Relaxed structures from a DFT study of As on Al's site in Al7BN8 (Cm)

They can include metastable forms and reference structures, such as a clean host or a free molecule. Learned potentials proposed many of the starting structures, and made any amorphous part.

A periodic cell (Al104AsB15N120, charge +2), relaxed in r2SCAN:
240
Lattice="9.7746 -9.1373 5.2844 -9.7746 -9.1373 -5.2844 4.8652 -9.1373 -10.5552" pbc="T T T"
N -1.72 -16.484 -13.352
Al 0.068 -22.861 -13.138
Al 0.069 -19.781 -13.115
Al -4.784 -16.76 -13.088
Al 0.075 -13.66 -13.132
N -1.889 -19.694 -13.013
N 0.803 -21.318 -12.289
N 0.619 -18.233 -12.299
N -4.215 -15.229 -12.281
N 0.838 -15.19 -12.292
Al -2.384 -15.103 -12.286
B -2.57 -18.678 -12.057
N 2.969 -21.327 -10.676
N -1.94 -18.346 -10.699
N 2.973 -15.222 -10.674
N -1.912 -12.174 -10.682
Al -0.01 -18.284 -10.571
Al -4.892 -15.225 -10.558
N -1.752 -15.245 -10.571
Al -0.013 -12.172 -10.557
N 3.144 -24.38 -10.526
Al 0.122 -21.334 -10.527
N 3.116 -18.275 -10.541
Al 0.131 -15.223 -10.543
N 3.133 -12.171 -10.529
N 0.587 -16.785 -9.652
N -4.28 -16.733 -9.65
Al -2.408 -16.724 -9.665
Al -2.386 -13.739 -9.654
N 5.585 -25.898 -9.637
Al 2.487 -22.878 -9.641
N 5.509 -22.819 -9.634
N 0.599 -19.775 -9.646
Al 2.485 -19.766 -9.646
N 5.49 -19.82 -9.639
Al 2.481 -16.784 -9.65
N 5.488 -16.724 -9.64
N -4.269 -13.733 -9.646
N 0.602 -13.675 -9.641
Al 2.484 -13.667 -9.646
N 5.494 -13.723 -9.633
N 0.605 -10.678 -9.635
Al 2.475 -10.69 -9.643
N 5.492 -10.619 -9.622
Al 4.95 -22.845 -7.853
Al 0.079 -19.811 -7.857
Al 4.949 -19.779 -7.861
Al 9.837 -19.79 -7.852
Al 4.946 -16.766 -7.863
Al 0.064 -16.743 -7.866
Al 9.835 -16.736 -7.853
Al -4.807 -13.691 -7.865
Al 0.067 -13.719 -7.862
Al 4.941 -13.713 -7.859
Al -4.802 -10.674 -7.871
Al 4.911 -10.72 -7.858
Al 0.065 -10.648 -7.858
N 3.045 -22.973 -7.8
N 7.927 -22.622 -7.788
N 7.919 -19.893 -7.802
N 3.031 -19.673 -7.804
N 3.028 -16.878 -7.807
N -1.853 -16.635 -7.824
N 7.918 -16.621 -7.799
N -1.85 -13.836 -7.811
N 7.925 -13.848 -7.802
N 3.027 -13.581 -7.801
N -6.721 -10.765 -7.787
N 3.023 -10.792 -7.799
N -1.852 -10.532 -7.803
N 3.085 -7.515 -7.809
N 0.664 -21.323 -6.994
Al 2.504 -21.318 -6.979
N 5.704 -21.31 -7.018
B 7.343 -21.278 -7.001
N 10.434 -21.295 -6.984
N 0.819 -18.275 -7.022
B 2.449 -18.275 -7.007
N 5.537 -18.271 -6.997
Al 7.377 -18.261 -6.981
N 10.596 -18.263 -7.004
N -4.064 -15.228 -7.024
B -2.437 -15.228 -7.01
N 0.652 -15.233 -7.002
Al 2.491 -15.233 -6.99
N 5.703 -15.236 -7.017
B 7.334 -15.248 -6.999
N 10.426 -15.229 -6.982
B -7.315 -12.173 -7
N -4.225 -12.18 -6.996
Al -2.384 -12.186 -6.989
N 0.812 -12.185 -7.016
B 2.438 -12.194 -6.996
N 5.534 -12.204 -6.987
N 5.726 -9.209 -6.976
N -4.069 -9.134 -7.03
B -2.423 -9.14 -7.01
N 0.656 -9.137 -6.994
Al 2.491 -9.146 -6.981
Al 7.368 -12.27 -6.949
N 2.98 -18.275 -5.404
N 12.761 -18.262 -5.38
N -1.907 -15.231 -5.41
N 7.861 -15.237 -5.397
N 2.972 -12.183 -5.399
N -6.786 -12.147 -5.386
N -1.908 -9.148 -5.405
N 2.986 -6.094 -5.401
N 3.143 -21.318 -5.253
Al 5.021 -21.317 -5.26
Al 0.131 -18.274 -5.264
Al 4.88 -18.276 -5.284
N 8.017 -18.272 -5.255
Al 9.889 -18.271 -5.252
Al -0.01 -15.231 -5.288
N 3.134 -15.227 -5.264
Al 5.011 -15.233 -5.263
Al 9.758 -15.234 -5.27
Al -4.884 -12.186 -5.282
N -1.758 -12.185 -5.258
Al 0.119 -12.185 -5.26
Al 4.867 -12.197 -5.269
Al -4.666 -9.122 -5.265
Al -0.004 -9.144 -5.278
N 3.122 -9.142 -5.254
Al 0.146 -6.084 -5.26
N 8.016 -12.207 -5.238
Al 4.979 -9.154 -5.208
N -6.637 -9.064 -5.218
N 0.623 -19.817 -4.356
Al 2.503 -19.826 -4.372
N 5.499 -19.77 -4.36
Al 7.38 -19.762 -4.365
Al -2.39 -16.781 -4.373
N 5.495 -16.779 -4.362
Al 7.377 -16.788 -4.365
N 0.618 -16.726 -4.363
Al 2.495 -16.721 -4.392
Al 12.248 -16.723 -4.352
N -4.27 -13.678 -4.361
Al -2.389 -13.68 -4.373
N 0.609 -13.735 -4.364
Al 2.487 -13.739 -4.381
N 5.497 -13.688 -4.357
N -4.3 -10.677 -4.35
Al -2.389 -10.7 -4.363
N 0.603 -10.64 -4.355
Al 2.48 -10.633 -4.363
N -4.203 -7.576 -4.402
Al -2.328 -7.576 -4.381
N 0.606 -7.64 -4.36
Al 2.487 -7.645 -4.364
As -7.224 -7.546 -4.415
N 0.625 -4.538 -4.357
Al 2.504 -4.53 -4.363
N 10.382 -16.727 -4.346
Al 7.378 -13.699 -4.35
N 10.386 -13.741 -4.35
Al 7.37 -10.752 -4.306
N 5.494 -10.703 -4.343
Al -7.286 -10.639 -4.327
Al 0.069 -16.763 -2.596
Al 9.84 -16.765 -2.571
Al 4.973 -16.732 -2.592
Al 0.066 -13.685 -2.593
Al 4.965 -13.712 -2.584
Al 9.853 -13.698 -2.57
Al 0.069 -10.667 -2.576
Al 4.952 -10.651 -2.564
Al 0.082 -7.597 -2.576
Al 4.96 -7.623 -2.577
Al -4.711 -7.547 -2.631
Al 0.09 -4.572 -2.579
N -1.836 -16.872 -2.523
N 7.925 -16.879 -2.517
N 3.042 -16.613 -2.527
N 3.038 -13.844 -2.525
N -1.846 -13.583 -2.521
N 7.934 -13.582 -2.514
N -1.856 -10.783 -2.52
N 7.934 -10.791 -2.5
N 3.039 -10.537 -2.525
N 3.044 -7.736 -2.527
N -1.839 -7.478 -2.524
N -1.825 -4.678 -2.519
N 3.048 -4.427 -2.513
B 2.447 -15.226 -1.815
N 0.677 -18.262 -1.709
Al 2.504 -18.261 -1.742
Al -2.379 -15.231 -1.704
N 0.837 -15.23 -1.749
N 5.556 -15.222 -1.726
Al 7.403 -15.226 -1.704
N 10.614 -15.237 -1.734
B 12.24 -15.222 -1.708
B -2.427 -12.184 -1.718
N 0.66 -12.185 -1.717
Al 2.499 -12.179 -1.71
N 5.714 -12.185 -1.732
B 7.349 -12.186 -1.703
Al -2.384 -9.125 -1.71
N 0.826 -9.135 -1.739
B 2.456 -9.133 -1.72
N 5.548 -9.136 -1.717
Al 7.389 -9.135 -1.697
B -2.407 -6.064 -1.713
N 0.669 -6.084 -1.715
Al 2.509 -6.086 -1.705
Al -2.368 -3.031 -1.702
N 0.837 -3.032 -1.732
N 3.012 -15.222 -0.153
N 7.876 -12.177 -0.112
N 2.989 -9.13 -0.128
Al 0.128 -15.183 -0.007
Al 4.973 -15.208 -0.001
N 8.042 -15.212 0.019
Al 0.003 -12.173 -0.001
N 3.153 -12.174 0.011
Al 5.033 -12.166 0.024
Al 9.778 -12.179 0.007
Al 0.133 -9.133 0.017
Al 4.889 -9.129 0.001
N 8.031 -9.131 0.025
Al 0.007 -6.088 0.001
N 3.146 -6.083 0.02
Al 5.022 -6.09 0.021
Al 0.139 -3.046 0.02
Al -0.005 -0.024 -0.018
N 5.514 -13.716 0.927
Al 7.408 -13.726 0.924
Al 2.513 -13.609 0.947
Al 2.508 -10.673 0.908
N 5.511 -10.623 0.925
Al 7.392 -10.618 0.918
Al 2.504 -7.577 0.909
N 5.506 -7.635 0.924
Al 2.507 -4.602 0.913
Al 9.856 -10.644 2.7
N 7.945 -10.519 2.766
B 7.353 -9.127 3.556

A periodic cell (Al104AsB15N120), relaxed in r2SCAN:
240
Lattice="9.7746 -9.1373 5.2844 -9.7746 -9.1373 -5.2844 4.8652 -9.1373 -10.5552" pbc="T T T"
Al 0.058 -22.863 -13.139
Al 0.059 -19.807 -13.122
Al -4.82 -16.77 -13.104
Al 0.062 -16.802 -13.099
Al 0.05 -13.709 -13.14
N -1.85 -19.729 -13.042
N -1.845 -17.081 -12.836
N 0.813 -21.337 -12.29
Al -2.381 -15.27 -12.279
N -4.225 -15.248 -12.282
N 0.801 -15.244 -12.293
B -2.419 -18.346 -12.169
N 0.663 -18.311 -12.25
N 2.977 -21.334 -10.683
N 2.966 -15.235 -10.682
N -1.919 -12.189 -10.68
N -1.92 -18.345 -10.584
Al -4.891 -15.237 -10.562
Al -0.019 -12.19 -10.565
N 3.143 -24.38 -10.543
Al 0.121 -21.337 -10.531
Al -0.02 -18.304 -10.536
N 3.132 -18.285 -10.533
N -1.767 -15.244 -10.534
Al 0.108 -15.24 -10.535
N 3.128 -12.183 -10.539
Al 2.48 -16.795 -9.654
Al -2.4 -13.749 -9.652
Al 2.48 -13.676 -9.656
Al 2.483 -10.694 -9.651
N 5.531 -25.901 -9.63
Al 2.497 -22.887 -9.647
N 5.5 -22.829 -9.646
N 0.615 -19.798 -9.627
Al 2.492 -19.779 -9.647
N 5.488 -19.83 -9.639
N 0.599 -16.791 -9.641
N -4.284 -16.736 -9.638
Al -2.401 -16.741 -9.639
N 5.487 -16.727 -9.641
N -4.283 -13.736 -9.642
N 0.6 -13.687 -9.647
N 5.488 -13.728 -9.639
N 0.603 -10.69 -9.645
N 5.486 -10.621 -9.622
Al 4.968 -22.87 -7.863
Al 0.068 -19.825 -7.853
Al 4.952 -19.797 -7.861
Al 9.831 -19.817 -7.856
Al 4.948 -16.773 -7.864
Al 0.062 -16.75 -7.864
Al 9.835 -16.746 -7.858
Al -4.819 -13.688 -7.862
Al 0.061 -13.719 -7.869
Al 4.944 -13.704 -7.863
Al -4.821 -10.659 -7.858
Al 0.062 -10.647 -7.868
N 3.045 -22.976 -7.801
N 7.914 -22.716 -7.793
N 7.916 -19.928 -7.803
N 3.035 -19.684 -7.802
N 3.03 -16.887 -7.814
N -1.856 -16.629 -7.798
N 7.918 -16.636 -7.804
N 7.917 -13.85 -7.799
N -1.857 -13.831 -7.805
N 3.026 -13.583 -7.817
N 3.027 -10.786 -7.81
N -6.738 -10.742 -7.77
Al 4.944 -10.688 -7.841
N -1.858 -10.532 -7.804
N 3.044 -7.501 -7.807
N 0.661 -21.332 -6.987
Al 2.502 -21.328 -6.977
N 5.7 -21.33 -7.015
B 7.333 -21.33 -6.999
N 10.42 -21.33 -6.996
N 0.815 -18.285 -7.022
B 2.447 -18.285 -7.008
N 5.539 -18.284 -7.001
Al 7.379 -18.282 -6.986
N 10.586 -18.279 -7.014
N -4.073 -15.227 -7.022
B -2.442 -15.231 -7.004
N 0.648 -15.233 -7.011
Al 2.489 -15.235 -7.009
N 5.703 -15.24 -7.027
B 7.334 -15.242 -7.004
N 10.426 -15.236 -6.994
B -7.323 -12.156 -6.987
N -4.238 -12.174 -6.996
Al -2.397 -12.182 -6.991
N 0.808 -12.182 -7.031
B 2.442 -12.178 -7.017
N 5.535 -12.203 -6.992
Al 7.376 -12.221 -6.961
N 5.684 -9.176 -6.977
N -4.08 -9.123 -7.014
B -2.439 -9.132 -7.001
N 0.652 -9.14 -6.996
Al 2.493 -9.144 -6.982
N 2.976 -18.282 -5.416
N 12.755 -18.271 -5.393
N -1.919 -15.229 -5.407
N 7.867 -15.245 -5.403
N 2.968 -12.171 -5.435
N -6.797 -12.136 -5.386
N -1.918 -9.132 -5.401
N 2.981 -6.091 -5.4
Al 5.01 -21.324 -5.256
Al 0.122 -18.282 -5.266
Al 4.875 -18.28 -5.287
N 8.017 -18.284 -5.259
Al 9.892 -18.281 -5.258
Al -0.019 -15.228 -5.297
N 3.13 -15.229 -5.29
Al 5.008 -15.234 -5.273
Al 9.763 -15.236 -5.278
Al -4.898 -12.171 -5.279
N -1.765 -12.175 -5.264
Al 0.111 -12.174 -5.276
Al 4.868 -12.196 -5.281
Al -9.763 -9.143 -5.289
Al -0.013 -9.135 -5.28
N 3.122 -9.138 -5.252
Al 0.126 -6.092 -5.256
N 3.132 -21.315 -5.245
N 8.019 -12.211 -5.237
Al 4.998 -9.158 -5.233
Al -4.744 -9.107 -5.246
N -6.67 -9.006 -5.181
N 0.615 -19.822 -4.355
Al 2.497 -19.819 -4.356
N 5.489 -19.773 -4.355
Al 7.372 -19.771 -4.366
Al -2.394 -16.786 -4.376
N 5.502 -16.782 -4.378
Al 7.379 -16.793 -4.371
N 0.606 -16.727 -4.385
Al 2.488 -16.722 -4.407
N 10.382 -16.733 -4.357
Al 12.258 -16.722 -4.364
N -4.279 -13.673 -4.365
Al -2.397 -13.671 -4.378
N 0.596 -13.725 -4.393
Al 2.477 -13.722 -4.436
N 5.505 -13.692 -4.377
Al 7.38 -13.701 -4.361
N 10.391 -13.747 -4.352
N -4.291 -10.668 -4.359
Al -2.4 -10.688 -4.37
N 0.605 -10.634 -4.367
Al 2.487 -10.632 -4.371
Al -2.397 -7.575 -4.363
N 0.608 -7.64 -4.359
Al 2.49 -7.644 -4.365
N 0.615 -4.546 -4.354
Al 2.496 -4.534 -4.359
N 5.48 -10.712 -4.342
Al 7.363 -10.743 -4.318
Al -7.279 -10.589 -4.313
N -4.289 -7.566 -4.346
As -7.204 -7.412 -4.225
Al 0.068 -16.754 -2.608
Al 9.844 -16.767 -2.577
Al 4.957 -16.732 -2.607
N 3.044 -16.615 -2.587
N 3.037 -13.772 -2.636
Al 0.063 -13.681 -2.613
Al 4.953 -13.71 -2.607
Al 9.849 -13.702 -2.574
Al 0.074 -10.672 -2.587
Al 4.947 -10.655 -2.57
Al 0.073 -7.601 -2.58
Al 4.954 -7.627 -2.577
Al 0.073 -4.575 -2.577
N -1.846 -16.882 -2.533
N 7.927 -16.883 -2.522
N -1.85 -13.581 -2.535
N 7.933 -13.588 -2.516
N -1.842 -10.794 -2.531
N 7.924 -10.807 -2.492
N 3.033 -10.524 -2.525
N 3.037 -7.732 -2.521
N -1.846 -7.498 -2.523
N -1.847 -4.699 -2.525
N 3.038 -4.424 -2.509
N 0.805 -15.212 -1.799
B 2.475 -15.161 -1.847
N 0.662 -18.252 -1.715
Al 2.496 -18.202 -1.695
Al -2.373 -15.233 -1.714
N 5.559 -15.224 -1.748
Al 7.393 -15.232 -1.707
N 10.598 -15.236 -1.73
B 12.23 -15.23 -1.713
B -2.425 -12.193 -1.724
N 0.66 -12.185 -1.727
Al 2.501 -12.181 -1.727
N 5.708 -12.191 -1.733
B 7.341 -12.192 -1.705
Al -2.37 -9.153 -1.701
N 0.821 -9.137 -1.741
B 2.452 -9.135 -1.722
N 5.541 -9.141 -1.715
Al 7.382 -9.145 -1.701
B -2.431 -6.1 -1.722
N 0.66 -6.088 -1.717
Al 2.5 -6.082 -1.704
Al -2.38 -3.047 -1.708
N 0.825 -3.033 -1.732
N 2.995 -15.105 -0.416
N 7.868 -12.191 -0.107
N 2.982 -9.136 -0.123
Al 0.151 -15.209 -0.027
Al 4.874 -15.215 -0.043
N 8.021 -15.232 0.024
Al 0.012 -12.19 -0.008
N 3.137 -12.18 0.006
Al 5.012 -12.184 0.02
Al 9.769 -12.187 0.012
Al 0.141 -9.142 0.019
Al 4.88 -9.139 0.001
N 8.019 -9.142 0.024
Al 0.001 -6.091 -0.001
N 3.137 -6.08 0.022
Al 5.014 -6.087 0.02
Al 0.141 -3.037 0.027
Al 2.521 -13.704 0.884
N 5.49 -13.738 0.916
Al 7.376 -13.744 0.916
Al 2.503 -10.699 0.907
N 5.502 -10.636 0.921
Al 7.383 -10.631 0.916
Al 2.502 -7.579 0.907
N 5.499 -7.638 0.916
Al 2.503 -4.588 0.915
Al 9.854 -10.637 2.708
N 7.936 -10.534 2.761
B 7.351 -9.138 3.556

A periodic cell (Al104AsB15N120, charge -2), relaxed in r2SCAN:
240
Lattice="9.7746 -9.1373 5.2844 -9.7746 -9.1373 -5.2844 4.8652 -9.1373 -10.5552" pbc="T T T"
Al 0.064 -22.846 -13.135
Al 0.075 -19.779 -13.126
Al -4.858 -16.753 -13.11
Al 0.04 -13.726 -13.15
N -1.838 -19.706 -13.044
N -1.788 -17.062 -12.752
N 0.821 -21.319 -12.289
N 0.68 -18.279 -12.266
Al -2.371 -15.27 -12.28
N -4.22 -15.24 -12.269
N 0.83 -15.238 -12.294
B -2.412 -18.304 -12.16
N 2.982 -21.296 -10.682
N 2.986 -15.232 -10.672
N -1.915 -12.18 -10.671
N 3.067 -24.262 -10.593
N -1.913 -18.334 -10.551
Al -0.014 -18.279 -10.557
Al -4.886 -15.227 -10.555
Al -0.019 -12.194 -10.569
Al 0.124 -21.316 -10.53
N 3.143 -18.269 -10.53
N -1.757 -15.226 -10.52
Al 0.118 -15.24 -10.547
N 3.138 -12.202 -10.541
Al 2.491 -13.682 -9.653
Al 2.463 -10.717 -9.663
N 4.736 -25.975 -9.611
Al 2.479 -22.845 -9.639
N 5.508 -22.846 -9.643
N 0.621 -19.773 -9.628
Al 2.5 -19.759 -9.645
N 5.493 -19.829 -9.633
N 0.613 -16.779 -9.636
Al 2.493 -16.784 -9.649
N -4.271 -16.726 -9.626
Al -2.388 -16.727 -9.632
N 5.502 -16.723 -9.634
N -4.273 -13.725 -9.631
Al -2.393 -13.736 -9.647
N 0.61 -13.688 -9.644
N 5.505 -13.724 -9.633
N 0.591 -10.706 -9.639
N 5.499 -10.621 -9.632
Al 4.968 -22.869 -7.863
Al 0.082 -19.812 -7.852
Al 4.963 -19.789 -7.853
Al 9.824 -19.828 -7.863
Al 4.967 -16.762 -7.855
Al 0.075 -16.74 -7.86
Al 9.837 -16.743 -7.862
Al -4.803 -13.679 -7.854
Al 0.075 -13.715 -7.867
Al 4.963 -13.69 -7.856
Al 4.957 -10.656 -7.851
Al -4.801 -10.647 -7.852
Al 0.074 -10.646 -7.863
N 3.053 -22.938 -7.798
N 7.905 -22.68 -7.771
N 7.915 -19.917 -7.8
N 3.045 -19.662 -7.794
N 3.047 -16.874 -7.807
N -1.842 -16.621 -7.786
N 7.923 -16.623 -7.801
N -1.843 -13.823 -7.799
N 7.924 -13.831 -7.791
N 3.043 -13.577 -7.813
N 3.036 -10.767 -7.817
N -6.721 -10.724 -7.755
N -1.838 -10.533 -7.807
N 2.976 -7.444 -7.657
N 0.674 -21.313 -6.978
Al 2.518 -21.315 -6.969
N 5.7 -21.32 -7.009
B 7.334 -21.331 -6.998
N 10.422 -21.338 -6.998
N 0.828 -18.272 -7.013
B 2.465 -18.277 -7
N 5.555 -18.273 -6.992
Al 7.402 -18.271 -6.974
N 10.557 -18.29 -7.045
N -4.058 -15.219 -7.015
B -2.424 -15.225 -6.995
N 0.664 -15.226 -7.001
Al 2.506 -15.227 -6.999
N 5.717 -15.227 -7.014
B 7.357 -15.23 -6.994
N 10.414 -15.228 -7.011
N -4.219 -12.166 -6.993
Al -2.379 -12.171 -6.99
N 0.826 -12.181 -7.022
B 2.459 -12.166 -7.01
N 5.543 -12.181 -6.992
Al 7.387 -12.193 -6.964
B -7.306 -12.133 -6.972
N 5.695 -9.154 -6.972
N -4.035 -9.126 -7.02
B -2.395 -9.131 -7.006
N 0.666 -9.149 -6.99
Al 2.5 -9.127 -6.955
N 12.653 -18.38 -5.493
N 2.994 -18.266 -5.407
N -1.904 -15.222 -5.403
N 7.903 -15.237 -5.397
N 2.988 -12.166 -5.434
N -6.782 -12.11 -5.379
N -1.855 -9.15 -5.413
Al 5.024 -21.313 -5.25
Al 0.134 -18.272 -5.256
Al 4.896 -18.267 -5.275
N 8.055 -18.269 -5.254
Al 14.55 -18.32 -5.297
Al -0.004 -15.226 -5.284
N 3.148 -15.222 -5.281
Al 5.029 -15.228 -5.257
Al 9.83 -15.246 -5.261
Al -4.884 -12.156 -5.277
N -1.743 -12.173 -5.267
Al 0.131 -12.176 -5.265
Al 4.891 -12.191 -5.273
Al 0.027 -9.14 -5.277
N 2.986 -6.07 -5.344
N 3.145 -21.296 -5.23
Al 9.959 -18.26 -5.249
N 8.021 -12.194 -5.237
Al -4.684 -9.103 -5.247
N 3.138 -9.14 -5.224
Al 5.016 -9.147 -5.23
N -6.589 -8.967 -5.173
Al 0.154 -6.079 -5.242
N 0.632 -19.811 -4.351
N 5.51 -19.763 -4.35
Al 7.4 -19.754 -4.367
Al -2.383 -16.782 -4.368
N 5.528 -16.774 -4.362
Al 7.414 -16.783 -4.362
N 0.62 -16.722 -4.37
Al 2.502 -16.711 -4.388
N 10.485 -16.729 -4.352
Al 12.515 -16.71 -4.36
N -4.27 -13.664 -4.366
Al -2.386 -13.658 -4.377
N 0.612 -13.726 -4.377
Al 2.493 -13.714 -4.428
N 5.525 -13.688 -4.36
Al 7.407 -13.695 -4.356
N -4.252 -10.675 -4.358
Al -2.369 -10.681 -4.369
N 0.631 -10.641 -4.352
Al 2.51 -10.633 -4.353
N -4.12 -7.619 -4.362
Al -2.298 -7.59 -4.365
Al 2.512 -19.8 -4.34
N 10.374 -13.717 -4.337
N 5.49 -10.705 -4.331
Al 7.374 -10.732 -4.307
Al -7.265 -10.52 -4.316
N 0.632 -7.639 -4.347
Al 2.514 -7.638 -4.345
N 0.635 -4.529 -4.339
Al 2.513 -4.514 -4.339
As -7.043 -7.252 -4.174
Al 9.912 -16.758 -2.591
Al 0.069 -16.748 -2.583
Al 4.982 -16.725 -2.582
N 3.064 -16.61 -2.579
N 3.052 -13.751 -2.643
Al 0.074 -13.692 -2.587
Al 4.97 -13.728 -2.577
Al 9.856 -13.688 -2.558
Al 0.09 -10.672 -2.574
Al 4.961 -10.658 -2.557
Al -4.823 -7.625 -2.616
Al 0.106 -7.597 -2.565
Al 4.97 -7.621 -2.568
Al 0.09 -4.568 -2.568
N -1.841 -16.862 -2.544
N 7.972 -16.878 -2.522
N -1.842 -13.554 -2.55
N 7.942 -13.582 -2.507
N -1.821 -10.775 -2.529
N 7.937 -10.804 -2.484
N 3.049 -10.52 -2.505
N 3.055 -7.724 -2.5
N -1.794 -7.488 -2.506
N -1.822 -4.702 -2.521
N 3.059 -4.41 -2.494
N 0.816 -15.219 -1.76
B 2.482 -15.145 -1.82
N 0.669 -18.257 -1.705
B 12.213 -15.27 -1.672
Al -2.386 -15.21 -1.734
N 5.584 -15.233 -1.707
Al 7.416 -15.239 -1.691
N 10.592 -15.211 -1.707
B -2.413 -12.176 -1.723
N 0.672 -12.185 -1.717
Al 2.514 -12.183 -1.711
N 5.721 -12.191 -1.726
B 7.356 -12.195 -1.699
Al -2.36 -9.131 -1.704
N 0.844 -9.136 -1.728
B 2.47 -9.135 -1.706
N 5.556 -9.138 -1.71
Al 7.397 -9.141 -1.696
B -2.411 -6.097 -1.723
N 0.686 -6.078 -1.706
Al 2.523 -6.068 -1.692
Al -2.376 -3.06 -1.714
N 0.841 -3.026 -1.727
Al 2.509 -18.172 -1.647
N 3.069 -15.027 -0.452
N 7.886 -12.192 -0.108
N 2.994 -9.128 -0.111
Al 0.104 -15.268 0.028
Al 4.874 -15.266 0.045
N 8.066 -15.22 0.031
Al 0.017 -12.205 0.004
N 3.145 -12.171 0.021
Al 5.018 -12.201 0.025
Al 9.784 -12.178 0.019
Al 0.149 -9.14 0.028
Al 4.892 -9.141 0.007
N 8.031 -9.14 0.028
Al 0.017 -6.086 0.007
N 3.152 -6.065 0.035
Al 5.028 -6.08 0.027
Al 0.154 -3.035 0.032
Al 2.53 -13.713 0.887
N 5.521 -13.734 0.925
Al 7.391 -13.749 0.921
Al 2.508 -10.696 0.916
N 5.508 -10.643 0.914
Al 7.388 -10.641 0.907
Al 2.516 -7.569 0.915
N 5.508 -7.636 0.911
Al 2.519 -4.564 0.923
N 7.938 -10.565 2.731
Al 9.86 -10.634 2.707
B 7.314 -9.198 3.566
